Relaxed structures from a DFT study of V on Si's site at the Lomer edge dislocation in Si (Fd-3m)

They can include metastable forms and reference structures, such as a clean host or a free molecule. Learned potentials proposed many of the starting structures, and made any amorphous part.

The defect in the dipole's cell (Si559V, charge +1, net moment 2 μB), relaxed in r2SCAN:
560
Lattice="19.118 -19.3038 -1.9265 19.1181 19.3038 1.9234 0 0 15.3992" pbc="T T T"
Si 19.194 -17.243 -0.004
Si 21.21 -15.86 -0.004
Si 17.383 -15.836 -0.004
Si 15.886 -11.674 -0.006
Si 19.622 -11.733 -0.005
Si 23.465 -11.727 -0.004
Si 12.107 -11.565 -0.012
Si 25.446 -10.364 -0.004
Si 14.035 -10.296 -0.007
Si 17.778 -10.31 -0.005
Si 21.547 -10.339 -0.005
Si 8.269 -6.471 -0.003
Si 12.104 -6.479 -0.005
Si 15.824 -6.302 -0.004
Si 19.536 -6.177 -0.004
Si 23.403 -6.158 -0.004
Si 27.359 -6.034 -0.003
Si 31.282 -6.038 -0.002
Si 10.191 -5.235 -0.003
Si 6.489 -5.018 -0.002
Si 13.891 -5.024 -0.003
Si 17.582 -4.804 -0.004
Si 21.408 -4.789 -0.005
Si 25.299 -4.735 -0.003
Si 33.339 -4.734 -0.003
Si 29.325 -4.578 -0.001
Si 9.004 -1.236 -0.002
Si 11.388 -1.238 -0.002
Si 5.408 -0.759 -0.002
Si 14.989 -0.757 -0.004
Si 1.536 -0.702 -0.003
Si 18.882 -0.682 -0.018
Si 35.899 -0.66 -0.006
Si 22.784 -0.591 -0.047
Si 26.742 -0.597 0.024
Si 31.957 -0.541 -0.005
Si 18.847 -18.586 1.921
Si 17.575 -14.479 1.921
Si 21.391 -14.489 1.921
Si 19.527 -13.1 1.921
Si 23.392 -13.129 1.921
Si 15.823 -12.983 1.922
Si 10.169 -9.042 1.906
Si 14.04 -9.011 1.918
Si 17.781 -8.972 1.92
Si 21.55 -8.947 1.92
Si 25.449 -8.929 1.921
Si 29.314 -8.925 1.921
Si 12.105 -7.765 1.915
Si 8.26 -7.746 1.922
Si 15.887 -7.618 1.92
Si 23.47 -7.562 1.92
Si 19.629 -7.549 1.919
Si 27.377 -7.481 1.921
Si 10.194 -3.99 1.923
Si 6.584 -3.717 1.923
Si 13.802 -3.723 1.923
Si 17.4 -3.439 1.914
Si 21.246 -3.388 1.899
Si 25.189 -3.332 1.919
Si 33.466 -3.336 1.921
Si 29.34 -3.127 1.932
Si 8.507 -2.472 1.922
Si 11.883 -2.473 1.923
Si 4.986 -2.093 1.923
Si 15.403 -2.094 1.922
Si 19.218 -2.026 1.913
Si 23.105 -1.964 1.906
Si 35.569 -2.013 1.92
Si 27.109 -1.923 1.946
Si 31.573 -1.89 1.922
Si 7.936 1.901 1.923
Si 12.45 1.899 1.923
Si 3.934 2.028 1.923
Si 16.454 2.027 1.923
Si 20.32 2.071 1.925
Si 24.11 2.073 1.913
Si 34.515 2.105 1.919
Si 27.615 2.468 1.911
Si 30.997 2.484 1.919
Si 10.191 3.115 1.922
Si 6.04 3.349 1.923
Si 14.345 3.347 1.923
Si 18.295 3.445 1.923
Si 22.134 3.473 1.911
Si 25.692 3.716 1.903
Si 32.918 3.729 1.919
Si 29.3 3.989 1.915
Si 8.255 7.488 1.923
Si 12.129 7.487 1.923
Si 16.035 7.577 1.925
Si 19.859 7.596 1.942
Si 23.614 7.627 1.921
Si 27.333 7.683 1.878
Si 10.192 8.93 1.923
Si 14.054 8.938 1.923
Si 17.94 8.98 1.932
Si 21.723 8.99 1.921
Si 25.456 9.011 1.92
Si 29.272 8.969 1.9
Si 23.68 12.999 1.921
Si 16.111 13.144 1.924
Si 19.976 13.116 1.923
Si 18.112 14.505 1.923
Si 21.928 14.494 1.922
Si 19.196 -17.243 3.846
Si 21.212 -15.86 3.846
Si 17.386 -15.835 3.846
Si 15.893 -11.669 3.848
Si 19.625 -11.731 3.846
Si 23.466 -11.726 3.846
Si 12.119 -11.558 3.847
Si 25.447 -10.364 3.846
Si 14.044 -10.29 3.848
Si 17.784 -10.304 3.849
Si 21.548 -10.337 3.846
Si 8.273 -6.472 3.848
Si 12.098 -6.492 3.847
Si 15.825 -6.301 3.843
Si 19.541 -6.167 3.836
Si 23.4 -6.157 3.844
Si 27.356 -6.032 3.845
Si 31.283 -6.04 3.85
Si 10.193 -5.235 3.848
Si 6.492 -5.019 3.848
Si 13.886 -5.032 3.846
Si 17.582 -4.8 3.841
Si 21.414 -4.775 3.833
Si 25.293 -4.734 3.845
Si 33.337 -4.731 3.846
Si 9.001 -1.239 3.848
Si 11.383 -1.241 3.849
Si 5.409 -0.759 3.848
Si 14.975 -0.762 3.847
Si 1.538 -0.702 3.848
Si 18.853 -0.697 3.846
Si 35.902 -0.66 3.845
Si 26.681 -0.548 3.847
Si 31.962 -0.539 3.846
Si 12.841 0.549 3.848
Si 7.543 0.55 3.848
Si 3.601 0.675 3.848
Si 16.785 0.673 3.848
Si 20.667 0.721 3.847
Si 34.095 0.773 3.845
Si 28.125 1.25 3.843
Si 30.505 1.251 3.845
Si 10.192 4.576 3.847
Si 6.166 4.747 3.847
Si 14.218 4.744 3.848
Si 18.112 4.813 3.849
Si 21.93 4.822 3.844
Si 25.599 5.012 3.838
Si 33.014 5.031 3.844
Si 29.304 5.235 3.841
Si 8.229 6.04 3.847
Si 12.154 6.038 3.847
Si 16.109 6.172 3.848
Si 19.976 6.203 3.847
Si 23.684 6.315 3.846
Si 27.38 6.464 3.839
Si 31.225 6.473 3.843
Si 21.724 10.326 3.847
Si 25.455 10.295 3.845
Si 14.059 10.372 3.849
Si 19.879 11.748 3.848
Si 23.614 11.685 3.846
Si 12.134 11.82 3.849
Si 18.292 15.876 3.847
Si 22.118 15.85 3.847
Si 20.308 17.258 3.846
Si 29.326 -4.582 3.852
Si 22.73 -0.653 3.852
Si 24.545 0.766 3.853
Si 17.949 10.363 3.855
Si 16.033 11.746 3.851
Si 18.847 -18.586 5.771
Si 17.575 -14.479 5.771
Si 21.391 -14.489 5.771
Si 19.527 -13.1 5.771
Si 23.392 -13.129 5.771
Si 15.823 -12.985 5.772
Si 10.171 -9.04 5.789
Si 14.044 -9.006 5.775
Si 17.789 -8.961 5.772
Si 21.55 -8.943 5.771
Si 25.448 -8.928 5.771
Si 29.313 -8.924 5.77
Si 12.107 -7.763 5.781
Si 8.261 -7.745 5.775
Si 15.891 -7.611 5.774
Si 23.47 -7.559 5.771
Si 19.638 -7.531 5.772
Si 27.376 -7.479 5.771
Si 10.192 -3.99 5.774
Si 6.582 -3.717 5.773
Si 13.797 -3.726 5.77
Si 17.388 -3.448 5.77
Si 21.219 -3.423 5.771
Si 25.173 -3.338 5.77
Si 33.464 -3.335 5.771
Si 29.324 -3.113 5.77
Si 8.505 -2.473 5.772
Si 11.88 -2.474 5.774
Si 4.986 -2.093 5.773
Si 15.396 -2.097 5.771
Si 19.203 -2.041 5.772
Si 23.069 -2.02 5.771
Si 35.569 -2.013 5.77
Si 27.071 -1.896 5.77
Si 31.57 -1.889 5.77
Si 7.936 1.9 5.772
Si 12.447 1.899 5.773
Si 3.935 2.028 5.773
Si 16.45 2.026 5.772
Si 20.311 2.064 5.772
Si 24.108 2.102 5.771
Si 34.519 2.106 5.769
Si 27.623 2.477 5.77
Si 31.001 2.484 5.77
Si 10.191 3.115 5.773
Si 6.041 3.349 5.772
Si 14.343 3.346 5.773
Si 18.293 3.442 5.773
Si 22.125 3.469 5.772
Si 25.704 3.724 5.771
Si 32.922 3.729 5.77
Si 29.309 3.995 5.77
Si 8.256 7.488 5.772
Si 12.131 7.486 5.773
Si 16.038 7.574 5.772
Si 19.878 7.568 5.773
Si 23.611 7.626 5.772
Si 27.367 7.735 5.771
Si 10.193 8.929 5.773
Si 14.058 8.936 5.772
Si 17.954 8.963 5.773
Si 21.724 8.989 5.772
Si 25.455 9.013 5.772
Si 29.3 9.003 5.772
Si 23.682 12.998 5.771
Si 16.109 13.149 5.772
Si 19.977 13.116 5.772
Si 18.113 14.505 5.772
Si 21.929 14.493 5.771
Si 19.194 -17.243 7.696
Si 21.21 -15.86 7.696
Si 17.383 -15.837 7.696
Si 15.888 -11.671 7.696
Si 19.622 -11.732 7.696
Si 23.464 -11.726 7.695
Si 12.108 -11.564 7.704
Si 25.445 -10.364 7.696
Si 14.036 -10.294 7.7
Si 17.78 -10.306 7.694
Si 21.546 -10.337 7.695
Si 8.27 -6.471 7.7
Si 12.106 -6.478 7.701
Si 15.828 -6.297 7.7
Si 19.543 -6.166 7.706
Si 23.401 -6.156 7.697
Si 27.357 -6.032 7.696
Si 31.284 -6.04 7.691
Si 10.191 -5.235 7.7
Si 6.49 -5.018 7.699
Si 13.892 -5.023 7.7
Si 17.585 -4.797 7.702
Si 21.415 -4.773 7.709
Si 25.294 -4.733 7.696
Si 33.339 -4.734 7.694
Si 29.327 -4.582 7.689
Si 9.001 -1.239 7.697
Si 11.383 -1.24 7.699
Si 5.409 -0.759 7.698
Si 14.974 -0.762 7.696
Si 1.538 -0.703 7.697
Si 18.853 -0.697 7.698
Si 22.73 -0.652 7.691
Si 35.903 -0.66 7.694
Si 26.681 -0.549 7.693
Si 31.962 -0.539 7.694
Si 12.842 0.549 7.698
Si 7.543 0.55 7.697
Si 3.601 0.674 7.697
Si 16.785 0.672 7.697
Si 20.667 0.721 7.697
Si 24.545 0.766 7.689
Si 34.095 0.773 7.694
Si 28.125 1.249 7.697
Si 30.505 1.251 7.696
Si 10.192 4.576 7.697
Si 6.166 4.747 7.697
Si 14.218 4.744 7.698
Si 18.112 4.813 7.697
Si 21.93 4.821 7.701
Si 25.598 5.011 7.705
Si 33.013 5.03 7.695
Si 29.304 5.234 7.7
Si 8.229 6.04 7.697
Si 12.154 6.038 7.698
Si 16.109 6.172 7.698
Si 19.976 6.203 7.698
Si 23.684 6.315 7.698
Si 27.38 6.463 7.703
Si 31.225 6.472 7.698
Si 21.724 10.326 7.697
Si 25.456 10.295 7.698
Si 14.061 10.369 7.696
Si 17.949 10.363 7.69
Si 16.033 11.746 7.693
Si 19.879 11.748 7.696
Si 23.614 11.686 7.697
Si 12.137 11.816 7.697
Si 18.292 15.875 7.696
Si 22.117 15.85 7.696
Si 20.308 17.258 7.696
Si 18.843 -18.587 9.621
Si 17.566 -14.48 9.621
Si 21.386 -14.489 9.621
Si 19.521 -13.101 9.621
Si 23.389 -13.129 9.62
Si 15.813 -12.985 9.621
Si 10.174 -9.03 9.627
Si 14.042 -9.007 9.623
Si 17.782 -8.972 9.621
Si 21.55 -8.946 9.621
Si 25.449 -8.929 9.62
Si 29.314 -8.925 9.62
Si 12.11 -7.757 9.625
Si 8.256 -7.747 9.625
Si 15.89 -7.616 9.623
Si 23.47 -7.561 9.621
Si 19.629 -7.548 9.622
Si 27.378 -7.481 9.62
Si 10.194 -3.988 9.624
Si 6.583 -3.715 9.624
Si 13.804 -3.718 9.624
Si 17.401 -3.437 9.628
Si 21.247 -3.387 9.643
Si 25.189 -3.332 9.622
Si 33.467 -3.338 9.619
Si 29.341 -3.128 9.609
Si 8.506 -2.471 9.623
Si 11.883 -2.472 9.624
Si 4.986 -2.092 9.623
Si 15.405 -2.091 9.624
Si 19.219 -2.025 9.631
Si 23.106 -1.962 9.638
Si 35.569 -2.014 9.619
Si 27.11 -1.924 9.594
Si 31.574 -1.891 9.618
Si 7.936 1.901 9.622
Si 12.45 1.899 9.623
Si 3.934 2.028 9.623
Si 16.454 2.026 9.623
Si 20.32 2.072 9.618
Si 24.11 2.071 9.629
Si 34.515 2.105 9.62
Si 27.615 2.467 9.629
Si 30.997 2.484 9.622
Si 10.191 3.115 9.623
Si 6.04 3.349 9.622
Si 14.345 3.347 9.624
Si 18.294 3.445 9.623
Si 22.134 3.472 9.635
Si 25.693 3.716 9.64
Si 32.918 3.729 9.62
Si 29.3 3.989 9.626
Si 8.254 7.488 9.622
Si 12.129 7.487 9.622
Si 16.035 7.576 9.621
Si 19.859 7.596 9.603
Si 23.614 7.627 9.623
Si 10.192 8.93 9.622
Si 14.055 8.937 9.622
Si 17.94 8.98 9.613
Si 21.723 8.99 9.623
Si 25.456 9.011 9.623
Si 29.272 8.97 9.642
Si 23.68 12.999 9.622
Si 16.111 13.144 9.62
Si 19.976 13.116 9.621
Si 18.112 14.505 9.621
Si 21.928 14.494 9.621
Si 27.333 7.684 9.663
Si 19.181 -17.241 11.546
Si 21.203 -15.86 11.545
Si 17.365 -15.837 11.545
Si 15.887 -11.673 11.546
Si 19.622 -11.733 11.545
Si 23.465 -11.727 11.545
Si 12.111 -11.56 11.546
Si 25.446 -10.364 11.545
Si 14.039 -10.293 11.546
Si 17.779 -10.31 11.546
Si 21.547 -10.339 11.545
Si 8.269 -6.469 11.548
Si 12.105 -6.478 11.547
Si 15.824 -6.301 11.547
Si 19.536 -6.177 11.545
Si 23.403 -6.157 11.545
Si 27.359 -6.034 11.545
Si 31.282 -6.038 11.544
Si 10.191 -5.234 11.548
Si 6.489 -5.017 11.548
Si 13.891 -5.023 11.548
Si 17.582 -4.804 11.547
Si 21.408 -4.789 11.547
Si 25.299 -4.735 11.544
Si 33.338 -4.734 11.545
Si 29.325 -4.578 11.542
Si 9.004 -1.236 11.547
Si 11.388 -1.237 11.549
Si 5.408 -0.759 11.548
Si 14.99 -0.756 11.549
Si 1.536 -0.702 11.548
Si 35.899 -0.66 11.545
Si 26.744 -0.599 11.516
Si 31.957 -0.541 11.545
Si 7.543 0.551 11.547
Si 12.85 0.551 11.548
Si 3.6 0.675 11.547
Si 34.089 0.77 11.544
Si 30.503 1.25 11.547
Si 10.19 4.577 11.547
Si 6.164 4.747 11.547
Si 14.214 4.747 11.547
Si 18.106 4.824 11.542
Si 21.875 4.895 11.509
Si 33 5.031 11.545
Si 8.227 6.04 11.547
Si 12.151 6.04 11.547
Si 16.101 6.176 11.549
Si 19.937 6.25 11.526
Si 23.69 6.306 11.543
Si 21.72 10.327 11.547
Si 25.45 10.293 11.55
Si 14.058 10.373 11.546
Si 17.95 10.361 11.545
Si 16.033 11.744 11.546
Si 19.877 11.749 11.546
Si 23.611 11.686 11.547
Si 12.133 11.821 11.545
Si 18.292 15.875 11.546
Si 22.117 15.85 11.547
Si 20.308 17.258 11.546
Si 18.882 -0.681 11.562
Si 22.783 -0.589 11.591
Si 16.804 0.681 11.551
Si 20.7 0.758 11.56
Si 24.728 0.791 11.562
Si 28.13 1.24 11.558
Si 29.273 5.222 11.559
Si 27.297 6.367 11.588
Si 31.201 6.461 11.552
Si 25.509 4.86 11.659
Si 18.843 -18.587 13.471
Si 17.566 -14.48 13.469
Si 21.386 -14.49 13.47
Si 19.521 -13.102 13.47
Si 23.389 -13.13 13.47
Si 15.812 -12.987 13.469
Si 10.175 -9.03 13.467
Si 14.042 -9.007 13.47
Si 17.783 -8.971 13.47
Si 21.551 -8.946 13.47
Si 25.45 -8.929 13.47
Si 29.314 -8.924 13.471
Si 12.111 -7.758 13.471
Si 8.256 -7.747 13.471
Si 15.89 -7.616 13.471
Si 23.471 -7.561 13.47
Si 19.631 -7.547 13.47
Si 27.378 -7.48 13.47
Si 10.193 -3.988 13.473
Si 6.584 -3.715 13.473
Si 13.801 -3.72 13.472
Si 17.392 -3.446 13.471
Si 21.225 -3.419 13.47
Si 25.191 -3.339 13.47
Si 33.466 -3.338 13.47
Si 29.334 -3.125 13.47
Si 8.507 -2.47 13.472
Si 11.882 -2.472 13.473
Si 4.985 -2.092 13.473
Si 15.403 -2.094 13.472
Si 19.212 -2.042 13.472
Si 23.083 -2.013 13.471
Si 35.569 -2.014 13.47
Si 27.101 -1.913 13.47
Si 31.572 -1.893 13.47
V 23.426 1.531 13.467
Si 7.935 1.901 13.472
Si 12.458 1.901 13.473
Si 3.929 2.028 13.472
Si 16.478 2.037 13.473
Si 20.399 2.138 13.472
Si 34.487 2.109 13.469
Si 27.469 2.441 13.47
Si 30.943 2.5 13.469
Si 10.193 3.116 13.472
Si 6.038 3.349 13.472
Si 25.274 3.275 13.471
Si 14.355 3.352 13.473
Si 18.32 3.468 13.473
Si 22.162 3.676 13.472
Si 32.881 3.731 13.468
Si 29.189 3.955 13.47
Si 8.254 7.488 13.472
Si 12.128 7.487 13.472
Si 16.033 7.579 13.472
Si 19.864 7.588 13.472
Si 23.601 7.616 13.471
Si 27.347 7.703 13.47
Si 10.192 8.93 13.472
Si 14.053 8.94 13.472
Si 17.944 8.976 13.472
Si 21.721 8.991 13.472
Si 25.448 9.003 13.471
Si 29.282 8.983 13.471
Si 23.679 13 13.471
Si 16.111 13.144 13.472
Si 19.975 13.116 13.472
Si 18.112 14.505 13.471
Si 21.927 14.494 13.471
Si 25.508 4.86 15.283
Si 7.543 0.551 15.397
Si 12.85 0.551 15.397
Si 3.6 0.675 15.397
Si 16.803 0.68 15.395
Si 20.701 0.756 15.384
Si 24.725 0.793 15.378
Si 34.088 0.771 15.394
Si 28.13 1.24 15.382
Si 30.504 1.251 15.393
Si 10.19 4.577 15.397
Si 6.164 4.747 15.397
Si 14.214 4.747 15.398
Si 18.106 4.824 15.404
Si 21.875 4.895 15.434
Si 32.999 5.029 15.392
Si 29.273 5.222 15.38
Si 8.227 6.04 15.397
Si 12.151 6.04 15.397
Si 16.101 6.177 15.396
Si 19.937 6.25 15.419
Si 23.69 6.307 15.401
Si 27.296 6.366 15.353
Si 31.2 6.46 15.387
Si 21.72 10.327 15.396
Si 25.449 10.293 15.393
Si 14.058 10.373 15.398
Si 17.95 10.361 15.399
Si 16.033 11.744 15.398
Si 19.877 11.749 15.397
Si 23.611 11.686 15.396
Si 12.133 11.821 15.397
Si 18.292 15.874 15.397
Si 22.117 15.85 15.396
Si 20.308 17.257 15.396
